Relaxed structures: I4/mcm Fe2B(001) on P4132 Mo3Al2C(100)

2 cells of Fe2B(001) on 1 of Mo3Al2C(100), with [110] along [010]; the film is strained by −4.7% and −4.7% in the plane and +5.2% along its normal. The learned potential PET-MAD placed the film on the substrate, for up to three pairs of terminations. DFT then relaxed up to 6 Å on each side of the interface, with the rest of the substrate held and the rest of the film rigid, and the same atoms of each slab alone.

The interface (14 Al, 24 B, 7 C, 48 Fe and 21 Mo atoms), relaxed in r2SCAN+rVV10:
114
Lattice="6.8465 0 0 0 6.8465 0 0 0 38.4" pbc="T T F"
Al 5.692 1.255 7.162
Mo 3.247 2.55 7.198
C 4.316 4.152 7.498
Al 0.597 3.223 7.756
Mo 1.369 0.498 7.884
Mo 5.711 5.453 8.114
Mo 2.709 4.857 8.703
Al 3.886 0.49 8.813
C 0.84 5.828 9.042
Mo 4.859 3.079 9.348
Al 2.159 2.248 9.665
Mo 6.521 0.754 9.825
Mo 0.316 4.384 10.41
Al 4.653 5.634 10.551
C 6.094 2.552 10.92
Mo 2.025 6.55 10.939
Al 2.97 3.92 11.345
Mo 4.305 1.396 11.513
Mo 0.875 2.063 12.126
Al 6.389 6.389 12.245
C 2.567 0.856 12.643
Mo 5.467 3.755 12.643
Al 1.247 4.671 13.059
Mo 3.78 6.01 13.206
Mo 3.115 2.581 13.836
Al 5.656 1.247 13.989
Mo 1.446 0.325 14.39
C 4.269 4.341 14.386
Al 0.533 2.937 14.807
Mo 6.126 5.392 14.896
Mo 2.464 4.762 15.545
Al 3.957 0.387 15.671
Mo 4.928 3.159 16.017
C 0.839 5.952 16.099
Al 2.286 2.197 16.5
Mo 6.645 0.918 16.599
Mo 0.387 4.197 17.505
Al 5.019 5.626 17.6
C 5.91 2.584 17.744
Mo 2.032 6.672 17.653
Mo 4.312 1.274 18.147
Al 2.987 4.127 18.077
B 0.015 6.105 18.812
B 6.641 2.662 19.111
B 3.508 6.133 19.256
B 3.464 2.67 19.526
Fe 1.61 3.176 20.04
Fe 0.498 0.92 20.082
Fe 1.676 5.548 20.074
Fe 6.335 4.462 20.168
Fe 5.225 6.637 20.2
Fe 2.803 0.957 20.279
Fe 4.027 4.412 20.298
Fe 5.143 2.121 20.395
B 3.432 6.122 21.225
B 0.016 2.706 21.275
B 3.384 2.701 21.341
B 0.032 6.114 21.399
Fe 4.002 0.968 22.429
Fe 6.314 1 22.41
Fe 1.695 2.131 22.383
Fe 0.568 4.391 22.406
Fe 2.844 4.427 22.408
Fe 5.123 5.569 22.414
Fe 1.745 6.677 22.389
Fe 5.152 3.28 22.453
B 0.012 2.695 23.54
B 3.42 2.697 23.482
B 0.012 6.119 23.475
B 3.43 6.117 23.549
Fe 0.576 0.983 24.608
Fe 2.863 0.983 24.608
Fe 5.142 2.127 24.608
Fe 1.719 3.263 24.608
Fe 3.999 4.407 24.608
Fe 6.286 4.407 24.608
Fe 1.719 5.55 24.608
Fe 5.142 6.686 24.608
B 0.007 2.695 25.719
B 3.431 2.695 25.719
B 0.007 6.118 25.719
B 3.431 6.118 25.719
Fe 3.999 0.983 26.831
Fe 6.286 0.983 26.831
Fe 1.719 2.127 26.831
Fe 5.142 3.263 26.831
Fe 0.576 4.407 26.831
Fe 2.863 4.407 26.831
Fe 5.142 5.55 26.831
Fe 1.719 6.686 26.831
B 0.007 2.695 27.942
B 3.431 2.695 27.942
B 0.007 6.118 27.942
B 3.431 6.118 27.942
Fe 0.576 0.983 29.053
Fe 2.863 0.983 29.053
Fe 5.142 2.127 29.053
Fe 1.719 3.263 29.053
Fe 3.999 4.407 29.053
Fe 6.286 4.407 29.053
Fe 1.719 5.55 29.053
Fe 5.142 6.686 29.053
B 0.007 2.695 30.164
B 3.431 2.695 30.164
B 0.007 6.118 30.164
B 3.431 6.118 30.164
Fe 3.999 0.983 31.276
Fe 6.286 0.983 31.276
Fe 1.719 2.127 31.276
Fe 5.142 3.263 31.276
Fe 0.576 4.407 31.276
Fe 2.863 4.407 31.276
Fe 5.142 5.55 31.276
Fe 1.719 6.686 31.276

The slab of P4132 Mo3Al2C(100) alone (14 Al, 7 C and 21 Mo atoms), relaxed in r2SCAN+rVV10:
42
Lattice="6.8465 0 0 0 6.8465 0 0 0 24" pbc="T T F"
Al 5.692 1.255 6.514
Mo 3.247 2.55 6.55
C 4.316 4.152 6.85
Al 0.597 3.223 7.108
Mo 1.369 0.498 7.236
Mo 5.711 5.453 7.466
Mo 2.709 4.857 8.055
Al 3.886 0.49 8.165
C 0.84 5.828 8.394
Mo 4.859 3.079 8.7
Al 2.159 2.248 9.017
Mo 6.521 0.754 9.178
Mo 0.316 4.384 9.762
Al 4.653 5.634 9.903
C 6.094 2.552 10.272
Mo 2.025 6.55 10.292
Al 2.97 3.92 10.697
Mo 4.305 1.396 10.866
Mo 0.875 2.063 11.479
Al 6.389 6.389 11.597
C 2.567 0.856 11.995
Mo 5.467 3.755 11.995
Al 1.253 4.684 12.402
Mo 3.786 6.027 12.545
Mo 3.098 2.586 13.187
Al 5.655 1.258 13.331
C 4.274 4.359 13.715
Mo 1.447 0.301 13.757
Al 0.521 2.934 14.119
Mo 6.082 5.483 14.245
Mo 2.523 4.812 14.891
Al 3.969 0.479 15.022
Mo 4.828 3.132 15.333
C 0.725 5.929 15.603
Al 2.216 2.211 15.893
Mo 6.641 0.946 15.998
Mo 0.312 3.985 16.543
Mo 2.23 6.562 16.805
Al 4.895 5.733 16.869
C 5.853 2.574 17.146
Mo 4.242 1.52 17.47
Al 2.92 4.028 17.616

The strained slab of I4/mcm Fe2B(001) alone (24 B and 48 Fe atoms), relaxed in r2SCAN+rVV10:
72
Lattice="6.8465 0 0 0 6.8465 0 0 0 25.6" pbc="T T F"
B 0.083 2.672 7.038
B 3.507 2.672 7.038
B 0.083 6.095 7.038
B 3.506 6.095 7.038
Fe 0.64 0.96 7.816
Fe 2.949 0.96 7.816
Fe 5.218 2.115 7.816
Fe 1.795 3.229 7.815
Fe 4.064 4.383 7.816
Fe 6.373 4.383 7.816
Fe 1.795 5.538 7.816
Fe 5.218 6.652 7.815
B 0.083 2.672 8.956
B 3.506 2.672 8.956
B 0.083 6.095 8.956
B 3.506 6.095 8.956
Fe 4.074 0.961 10.036
Fe 6.362 0.961 10.036
Fe 1.795 2.105 10.036
Fe 5.218 3.24 10.036
Fe 0.651 4.384 10.036
Fe 2.939 4.384 10.036
Fe 5.218 5.528 10.036
Fe 1.795 6.663 10.036
B 0.083 2.672 11.145
B 3.507 2.672 11.145
B 0.083 6.096 11.145
B 3.507 6.096 11.145
Fe 0.651 0.961 12.244
Fe 2.938 0.961 12.244
Fe 5.218 2.104 12.244
Fe 1.795 3.241 12.244
Fe 4.075 4.384 12.244
Fe 6.362 4.384 12.244
Fe 1.795 5.528 12.244
Fe 5.218 6.664 12.244
B 0.083 2.672 13.356
B 3.507 2.672 13.356
B 0.083 6.096 13.356
B 3.507 6.096 13.356
Fe 4.075 0.961 14.467
Fe 6.362 0.961 14.467
Fe 1.795 2.104 14.467
Fe 5.218 3.241 14.467
Fe 0.651 4.384 14.467
Fe 2.938 4.384 14.467
Fe 5.218 5.528 14.467
Fe 1.795 6.664 14.467
B 0.083 2.672 15.578
B 3.507 2.672 15.578
B 0.083 6.096 15.578
B 3.507 6.096 15.578
Fe 0.651 0.961 16.689
Fe 2.938 0.961 16.689
Fe 5.218 2.104 16.689
Fe 1.795 3.241 16.689
Fe 4.075 4.384 16.689
Fe 6.362 4.384 16.689
Fe 1.795 5.528 16.689
Fe 5.218 6.664 16.689
B 0.083 2.672 17.801
B 3.507 2.672 17.801
B 0.083 6.096 17.801
B 3.507 6.096 17.801
Fe 4.075 0.961 18.912
Fe 6.362 0.961 18.912
Fe 1.795 2.104 18.912
Fe 5.218 3.241 18.912
Fe 0.651 4.384 18.912
Fe 2.938 4.384 18.912
Fe 5.218 5.528 18.912
Fe 1.795 6.664 18.912

The interface (14 Al, 24 B, 7 C, 48 Fe and 21 Mo atoms), relaxed in r2SCAN+rVV10:
114
Lattice="6.8465 0 0 0 6.8465 0 0 0 38.4" pbc="T T F"
Al 2.289 1.862 6.508
Mo 6.739 0.859 6.85
Al 4.651 5.839 7.198
Mo 0.247 4.286 7.344
C 5.948 2.663 7.61
Al 2.976 3.885 7.998
Mo 1.985 6.47 7.991
Mo 4.394 1.456 8.319
Mo 0.742 2.014 8.989
Al 6.348 6.327 9.088
C 2.567 0.933 9.432
Mo 5.465 3.733 9.468
Al 1.282 4.637 9.86
Mo 3.78 6.05 10.025
Mo 3.1 2.554 10.64
Al 5.604 1.244 10.792
C 4.258 4.28 11.149
Mo 1.384 0.321 11.172
Al 0.454 2.965 11.585
Mo 5.954 5.47 11.73
Mo 2.567 4.803 12.349
Al 3.881 0.457 12.474
Mo 4.828 3.055 12.836
C 0.839 5.996 12.918
Al 2.231 2.285 13.326
Mo 6.507 0.92 13.366
Mo 0.27 4.191 14.043
Al 4.477 5.482 14.2
Mo 2.003 6.542 14.595
C 5.923 2.474 14.694
Mo 4.114 1.388 15.153
Al 2.623 4.057 15.435
Mo 0.998 1.895 15.646
Al 6.268 6.373 15.636
Mo 5.426 3.792 16.262
C 2.431 0.724 16.654
Mo 3.974 6.158 17.068
Mo 1.192 5.976 17.366
Mo 3.444 2.433 17.467
Al 6.001 1.18 17.645
Al 0.929 3.313 17.707
C 4.516 4.472 18.206
B 2.513 0.615 18.514
B 5.949 3.998 18.585
Fe 3.037 5.556 19.49
Fe 0.743 0.148 19.635
Fe 4.339 1.061 19.587
Fe 5.465 5.789 19.586
Fe 2.037 2.38 19.736
Fe 6.524 2.336 19.802
Fe 4.25 3.407 19.825
Fe 0.823 4.589 19.754
B 2.561 0.566 20.586
B 5.957 4.052 20.806
B 5.954 0.606 20.881
B 2.544 4.015 20.898
Fe 1.995 5.785 21.828
Fe 4.211 0.051 21.857
Fe 0.877 1.156 21.882
Fe 3.11 2.258 21.906
Fe 5.395 2.335 21.936
Fe 0.812 3.456 21.924
Fe 4.278 4.615 21.92
Fe 6.534 5.726 21.881
B 5.966 0.603 22.917
B 2.544 4.027 22.908
B 5.972 4.033 23.039
B 2.542 0.597 23.078
Fe 0.814 0.038 24.085
Fe 4.271 1.159 24.091
Fe 1.98 2.331 24.095
Fe 6.537 2.304 24.099
Fe 4.243 3.457 24.097
Fe 0.848 4.597 24.094
Fe 3.103 5.719 24.076
Fe 5.399 5.751 24.088
B 2.544 0.603 25.182
B 5.968 0.603 25.182
B 2.544 4.026 25.182
B 5.968 4.026 25.182
Fe 4.256 0.035 26.294
Fe 0.833 1.171 26.294
Fe 3.112 2.315 26.294
Fe 5.399 2.315 26.294
Fe 0.833 3.458 26.294
Fe 4.256 4.594 26.294
Fe 1.976 5.738 26.294
Fe 6.536 5.738 26.294
B 2.544 0.603 27.405
B 5.968 0.603 27.405
B 2.544 4.026 27.405
B 5.968 4.026 27.405
Fe 0.833 0.035 28.516
Fe 4.256 1.171 28.516
Fe 1.976 2.315 28.516
Fe 6.536 2.315 28.516
Fe 4.256 3.458 28.516
Fe 0.833 4.594 28.516
Fe 3.112 5.738 28.516
Fe 5.399 5.738 28.516
B 2.544 0.603 29.627
B 5.968 0.603 29.627
B 2.544 4.026 29.627
B 5.968 4.026 29.627
Fe 4.256 0.035 30.739
Fe 0.833 1.171 30.739
Fe 3.112 2.315 30.739
Fe 5.399 2.315 30.739
Fe 0.833 3.458 30.739
Fe 4.256 4.594 30.739
Fe 1.976 5.738 30.739
Fe 6.536 5.738 30.739
B 5.968 0.603 31.85
B 2.544 4.026 31.85

The slab of P4132 Mo3Al2C(100) alone (14 Al, 7 C and 21 Mo atoms), relaxed in r2SCAN+rVV10:
42
Lattice="6.8465 0 0 0 6.8465 0 0 0 25.6" pbc="T T F"
Al 2.289 1.862 7.222
Mo 6.739 0.859 7.565
Al 4.651 5.839 7.913
Mo 0.247 4.286 8.058
C 5.948 2.663 8.325
Al 2.976 3.885 8.713
Mo 1.985 6.47 8.706
Mo 4.394 1.456 9.033
Mo 0.742 2.014 9.703
Al 6.348 6.327 9.802
C 2.567 0.933 10.147
Mo 5.465 3.733 10.182
Al 1.282 4.637 10.574
Mo 3.78 6.05 10.739
Mo 3.1 2.554 11.354
Al 5.604 1.244 11.507
Mo 1.384 0.321 11.886
C 4.258 4.28 11.864
Al 0.454 2.965 12.3
Mo 5.954 5.47 12.444
Mo 2.567 4.803 13.063
Al 3.881 0.457 13.189
Mo 4.786 3.122 13.631
C 0.843 5.995 13.585
Al 2.19 2.203 14.004
Mo 6.535 0.881 14.144
Mo 0.348 4.273 14.786
Al 4.66 5.619 14.941
C 6.01 2.57 15.317
Mo 1.994 6.539 15.285
Mo 4.271 1.386 15.797
Al 2.888 3.953 15.769
Mo 0.879 2.097 16.51
Al 6.389 6.239 16.696
C 2.526 0.866 16.917
Mo 5.325 3.72 16.907
Mo 3.722 6.101 17.576
Al 1.347 4.473 17.826
C 3.528 4.192 17.985
Mo 3.241 2.244 18.2
Al 5.717 1.366 18.332
Mo 1.307 0.212 18.394

The strained slab of I4/mcm Fe2B(001) alone (24 B and 48 Fe atoms), relaxed in r2SCAN+rVV10:
72
Lattice="6.8465 0 0 0 6.8465 0 0 0 26.88" pbc="T T F"
B 2.561 0.632 7.166
B 5.984 4.055 7.166
Fe 0.78 0.101 7.929
Fe 4.341 1.162 7.93
Fe 6.514 2.274 7.93
Fe 2.03 2.412 7.93
Fe 4.203 3.524 7.929
Fe 0.918 4.585 7.93
Fe 3.091 5.697 7.93
Fe 5.453 5.835 7.93
B 2.561 0.632 8.966
B 5.984 4.055 8.966
B 5.984 0.632 9.161
B 2.561 4.055 9.161
Fe 4.236 0.065 10.149
Fe 0.885 1.198 10.149
Fe 3.127 2.307 10.149
Fe 5.418 2.379 10.149
Fe 0.813 3.488 10.149
Fe 4.308 4.621 10.149
Fe 6.55 5.73 10.149
Fe 1.994 5.803 10.149
B 5.984 0.632 11.161
B 2.561 4.055 11.161
B 2.561 0.632 11.324
B 5.984 4.055 11.324
Fe 0.834 0.066 12.345
Fe 4.288 1.197 12.345
Fe 6.55 2.328 12.345
Fe 1.995 2.359 12.345
Fe 4.257 3.49 12.345
Fe 0.865 4.62 12.345
Fe 3.126 5.751 12.345
Fe 5.419 5.782 12.345
B 2.561 0.632 13.44
B 5.984 0.632 13.44
B 2.561 4.055 13.44
B 5.984 4.055 13.44
Fe 4.272 0.064 14.551
Fe 0.849 1.2 14.551
Fe 3.129 2.343 14.551
Fe 5.416 2.343 14.551
Fe 0.849 3.487 14.551
Fe 4.272 4.623 14.551
Fe 1.993 5.766 14.551
Fe 6.552 5.766 14.551
B 2.561 0.632 15.663
B 5.984 0.632 15.663
B 2.561 4.055 15.663
B 5.984 4.055 15.663
Fe 0.849 0.064 16.774
Fe 4.272 1.2 16.774
Fe 1.993 2.343 16.774
Fe 6.552 2.343 16.774
Fe 4.272 3.487 16.774
Fe 0.849 4.623 16.774
Fe 3.129 5.766 16.774
Fe 5.416 5.766 16.774
B 2.561 0.632 17.885
B 5.984 0.632 17.885
B 2.561 4.055 17.885
B 5.984 4.055 17.885
Fe 4.272 0.064 18.996
Fe 0.849 1.2 18.996
Fe 3.129 2.343 18.996
Fe 5.416 2.343 18.996
Fe 0.849 3.487 18.996
Fe 4.272 4.623 18.996
Fe 1.993 5.766 18.996
Fe 6.552 5.766 18.996
B 5.984 0.632 20.108
B 2.561 4.055 20.108

The interface (14 Al, 24 B, 7 C, 48 Fe and 21 Mo atoms), relaxed in r2SCAN+rVV10:
114
Lattice="6.8465 0 0 0 6.8465 0 0 0 38.4" pbc="T T F"
Al 2.289 1.862 6.638
Mo 6.739 0.859 6.98
Al 4.651 5.839 7.328
Mo 0.247 4.286 7.474
C 5.948 2.663 7.74
Al 2.976 3.885 8.128
Mo 1.985 6.47 8.121
Mo 4.394 1.456 8.449
Mo 0.742 2.014 9.119
Al 6.348 6.327 9.218
C 2.567 0.933 9.563
Mo 5.465 3.733 9.598
Al 1.282 4.637 9.99
Mo 3.78 6.05 10.155
Mo 3.1 2.554 10.77
Al 5.604 1.244 10.922
Mo 1.384 0.321 11.302
C 4.258 4.28 11.28
Al 0.454 2.965 11.716
Mo 5.954 5.47 11.86
Mo 2.567 4.803 12.479
Al 3.881 0.457 12.604
Mo 4.805 3.092 13.006
C 0.839 6.007 13.027
Al 2.19 2.198 13.421
Mo 6.518 0.905 13.545
Mo 0.321 4.223 14.157
Al 4.633 5.588 14.352
Mo 2.017 6.562 14.709
C 5.953 2.589 14.765
Mo 4.263 1.359 15.236
Al 2.842 3.976 15.173
Mo 0.885 2.099 15.905
Al 6.407 6.278 16.004
C 2.674 0.834 16.452
Mo 5.484 3.772 16.524
Mo 3.647 5.773 17.093
Al 1.208 4.512 17.26
Mo 3.203 2.669 17.455
Al 5.524 1.208 17.621
Mo 1.25 0.379 17.832
C 4.551 4.278 18.374
Fe 0.809 2.666 19.216
Fe 6.359 4.798 19.312
Fe 3.133 1.312 19.552
Fe 5.201 2.629 19.581
Fe 2.982 3.793 19.637
Fe 1.833 5.83 19.634
Fe 4.205 6.011 19.604
Fe 6.308 0.328 19.713
B 1.287 0.872 20.388
B 1.2 4.242 20.713
B 4.694 0.892 20.833
B 4.687 4.32 20.788
Fe 1.799 2.524 21.702
Fe 6.383 3.737 21.73
Fe 0.69 6.043 21.748
Fe 2.92 0.31 21.761
Fe 6.453 1.466 21.776
Fe 4.094 2.604 21.782
Fe 2.956 4.859 21.804
Fe 5.256 5.999 21.807
B 4.684 0.876 22.798
B 1.248 4.28 22.796
B 1.261 0.868 22.942
B 4.684 4.292 22.874
Fe 6.381 0.299 23.968
Fe 2.987 1.428 23.964
Fe 0.705 2.592 23.954
Fe 5.255 2.572 23.964
Fe 2.963 3.722 23.968
Fe 6.405 4.849 23.957
Fe 1.819 5.985 23.966
Fe 4.115 6.011 23.969
B 1.263 0.868 25.061
B 4.686 0.868 25.061
B 1.263 4.291 25.061
B 4.686 4.291 25.061
Fe 2.974 0.299 26.172
Fe 6.397 1.436 26.172
Fe 1.831 2.579 26.172
Fe 4.118 2.579 26.172
Fe 6.397 3.723 26.172
Fe 2.974 4.859 26.172
Fe 0.695 6.003 26.172
Fe 5.254 6.003 26.172
B 1.263 0.868 27.283
B 4.686 0.868 27.283
B 1.263 4.291 27.283
B 4.686 4.291 27.283
Fe 6.397 0.299 28.395
Fe 2.974 1.436 28.395
Fe 0.695 2.579 28.395
Fe 5.254 2.579 28.395
Fe 2.974 3.723 28.395
Fe 6.397 4.859 28.395
Fe 1.831 6.003 28.395
Fe 4.118 6.003 28.395
B 1.263 0.868 29.506
B 4.686 0.868 29.506
B 1.263 4.291 29.506
B 4.686 4.291 29.506
Fe 2.974 0.299 30.617
Fe 6.397 1.436 30.617
Fe 1.831 2.579 30.617
Fe 4.118 2.579 30.617
Fe 6.397 3.723 30.617
Fe 2.974 4.859 30.617
Fe 0.695 6.003 30.617
Fe 5.254 6.003 30.617
B 1.263 0.868 31.728
B 4.686 0.868 31.728
B 1.263 4.291 31.728
B 4.686 4.291 31.728

The strained slab of I4/mcm Fe2B(001) alone (24 B and 48 Fe atoms), relaxed in r2SCAN+rVV10:
72
Lattice="6.8465 0 0 0 6.8465 0 0 0 25.6" pbc="T T F"
Fe 6.392 0.366 6.753
Fe 2.969 1.346 6.753
Fe 0.767 2.568 6.753
Fe 5.171 2.568 6.753
Fe 2.969 3.789 6.753
Fe 6.392 4.769 6.753
Fe 1.747 5.991 6.753
Fe 4.191 5.991 6.753
B 1.258 0.856 7.894
B 4.681 0.856 7.894
B 1.257 4.279 7.894
B 4.681 4.279 7.894
Fe 2.969 0.288 8.962
Fe 6.392 1.424 8.962
Fe 1.826 2.568 8.962
Fe 4.113 2.568 8.962
Fe 6.392 3.711 8.962
Fe 2.969 4.848 8.962
Fe 0.689 5.991 8.962
Fe 5.249 5.991 8.962
B 1.257 0.856 10.045
B 4.681 0.856 10.045
B 1.257 4.279 10.045
B 4.681 4.279 10.045
Fe 6.392 0.291 11.149
Fe 2.969 1.421 11.149
Fe 0.693 2.568 11.149
Fe 5.245 2.568 11.149
Fe 2.969 3.715 11.149
Fe 6.392 4.844 11.149
Fe 1.822 5.991 11.149
Fe 4.116 5.991 11.149
B 1.257 0.856 12.244
B 4.681 0.856 12.244
B 1.257 4.279 12.244
B 4.681 4.279 12.244
Fe 2.969 0.288 13.356
Fe 6.392 1.424 13.356
Fe 1.825 2.568 13.356
Fe 4.113 2.568 13.356
Fe 6.392 3.711 13.356
Fe 2.969 4.848 13.356
Fe 0.689 5.991 13.356
Fe 5.249 5.991 13.356
B 1.257 0.856 14.467
B 4.681 0.856 14.467
B 1.257 4.279 14.467
B 4.681 4.279 14.467
Fe 6.392 0.288 15.578
Fe 2.969 1.424 15.578
Fe 0.689 2.568 15.578
Fe 5.249 2.568 15.578
Fe 2.969 3.711 15.578
Fe 6.392 4.848 15.578
Fe 1.825 5.991 15.578
Fe 4.113 5.991 15.578
B 1.257 0.856 16.689
B 4.681 0.856 16.689
B 1.257 4.279 16.689
B 4.681 4.279 16.689
Fe 2.969 0.288 17.801
Fe 6.392 1.424 17.801
Fe 1.825 2.568 17.801
Fe 4.113 2.568 17.801
Fe 6.392 3.711 17.801
Fe 2.969 4.848 17.801
Fe 0.689 5.991 17.801
Fe 5.249 5.991 17.801
B 1.257 0.856 18.912
B 4.681 0.856 18.912
B 1.257 4.279 18.912
B 4.681 4.279 18.912
